Relaxed structures from a DFT study of a free-standing (101) film of 4 cation layers cut from polar orthorhombic (Pca21) Hf0.5Zr0.5O2; polar axis c, Hf and Zr in alternate planes, 1×2 cell, with 1 × (O²⁻ added on the positive face and O²⁻ taken off on the negative face) per 74 Å² cell

They can include metastable forms, forms that only their symmetry keeps from distorting, and reference structures, such as a clean host or a free molecule. Many lattices were held, and may come from another functional. Learned potentials proposed many of the starting structures, and made any amorphous part.

A film (8 Hf, 32 O and 8 Zr atoms), relaxed in r2SCAN+rVV10:
48
Lattice="5.0387 0 0 0 14.6084 0 0 0 21.4" pbc="T T F"
O 0.856 13.251 7.001
O 4.579 3.134 7.937
O 2.179 2.066 8.078
O 2.238 9.383 8.146
Hf 1.574 0.035 8.246
O 2.451 5.777 8.243
Zr 1.339 11.695 8.18
O 2.971 13.101 8.274
Zr 1.121 4.065 8.523
Hf 1.445 7.561 8.57
O 4.587 10.933 8.603
O 0.038 6.022 8.684
Zr 3.697 2.212 9.523
O 0.655 13.311 9.545
O 0.424 1.183 9.774
O 2.879 0.256 9.932
Zr 3.622 9.687 9.861
O 2.49 3.876 10.048
Hf 3.642 5.613 10.036
O 0.259 8.437 9.969
O 2.676 7.528 10.11
O 2.237 11.288 10.095
Hf 3.774 12.865 10.151
O 5.019 3.955 10.383
O 4.615 11.247 11.166
Zr 1.296 0.273 11.375
O 2.876 2.065 11.728
O 4.612 6.452 11.732
O 2.204 5.617 11.825
Zr 1.256 7.639 11.818
O 2.665 9.393 11.79
O 4.649 13.913 11.837
O 2.325 13.056 11.936
Hf 1.405 3.689 12.046
Hf 1.345 11.137 12.179
O 0.561 1.793 12.577
O 0.32 9.31 12.738
O 4.923 4.146 13.293
Hf 3.833 2.212 13.442
Zr 3.648 5.814 13.461
O 2.254 7.538 13.534
Zr 3.801 13.051 13.491
Hf 3.601 9.091 13.602
O 0.464 12.175 13.71
O 2.541 3.787 13.778
O 2.928 11.006 13.815
O 3.528 0.368 14.188
O 4.493 7.302 14.399

A film (8 Hf, 32 O and 8 Zr atoms), relaxed in r2SCAN+rVV10:
48
Lattice="5.0387 0 0 0 14.6084 0 0 0 21.6" pbc="T T F"
O 0.873 13.367 7
O 2.029 5.885 7.33
O 2.245 2.106 8.013
O 4.613 3.34 8.108
Zr 1.34 4.136 8.122
O 2.3 9.303 8.157
Zr 1.327 11.798 8.16
Hf 1.586 0.122 8.277
O 2.982 13.193 8.289
Hf 1.447 7.465 8.433
O 4.608 10.949 8.502
O 0.215 5.875 9.062
O 0.64 13.351 9.536
Zr 3.702 2.315 9.623
Zr 3.653 9.68 9.736
O 0.413 1.24 9.805
O 2.414 4.083 9.82
O 0.24 8.397 9.899
O 2.863 0.337 9.986
O 2.663 7.246 9.957
O 2.251 11.309 10.042
Hf 3.754 12.909 10.159
Hf 3.811 5.503 10.371
O 4.792 3.796 10.863
O 4.617 11.261 11.098
Zr 1.273 0.329 11.421
O 2.686 9.303 11.65
Zr 1.316 7.599 11.692
O 2.758 2.172 11.777
O 4.631 13.935 11.844
O 2.298 13.059 11.91
O 2.258 5.523 11.967
O 4.647 6.449 11.991
Hf 1.337 11.097 12.101
Hf 1.279 3.714 12.277
O 0.331 9.251 12.642
O 0.5 1.763 12.728
Hf 3.741 2.193 13.524
O 2.225 7.538 13.466
Hf 3.613 9.054 13.525
Zr 3.773 13.012 13.456
O 4.882 4.146 13.613
O 0.433 12.116 13.646
Zr 3.59 5.818 13.697
O 2.905 10.951 13.706
O 2.484 3.748 13.978
O 3.415 0.322 14.168
O 4.347 7.373 14.6

A film (8 Hf, 32 O and 8 Zr atoms), relaxed in r2SCAN+rVV10:
48
Lattice="5.0387 0 0 0 14.6084 0 0 0 21.6" pbc="T T F"
O 1.598 5.993 7.018
O 4.245 8.288 7.745
O 2.29 2.127 7.983
O 4.717 3.22 8.01
Zr 1.296 4.324 8.016
O 1.839 9.554 7.993
O 2.519 13.133 8.098
Hf 0.967 7.592 8.153
Zr 1.243 11.512 8.326
Hf 1.551 0.349 8.524
O 0.148 13.484 8.732
O 4.371 11.092 8.759
O 0.244 5.86 9.105
Zr 3.535 9.303 9.371
Zr 3.79 2.434 9.581
O 2.552 4.228 9.566
O 2.547 7.293 9.76
O 2.883 0.325 9.987
O 0.497 1.308 9.984
O 2.1 11.256 10.048
Hf 3.721 12.86 9.975
O 0.23 8.477 10.055
Hf 3.74 5.677 10.327
O 4.779 3.888 10.813
O 4.577 11.621 11.366
O 2.774 9.247 11.518
Zr 1.334 7.633 11.584
O 4.796 14.051 11.642
Zr 1.491 0.412 11.749
O 2.691 2.394 11.67
O 2.321 13.053 11.709
O 2.213 5.558 11.884
O 4.592 6.554 11.997
Hf 1.37 11.099 12.113
Hf 1.161 3.831 12.284
O 0.412 9.335 12.641
O 0.467 1.867 12.874
Zr 3.921 12.908 13.125
Hf 3.624 2.311 13.427
O 2.194 7.569 13.422
Hf 3.645 9.044 13.4
O 2.981 0.379 13.529
O 4.785 4.245 13.605
O 2.987 10.964 13.584
Zr 3.521 5.912 13.692
O 0.603 12.246 13.662
O 2.402 3.832 13.977
O 4.326 7.438 14.582
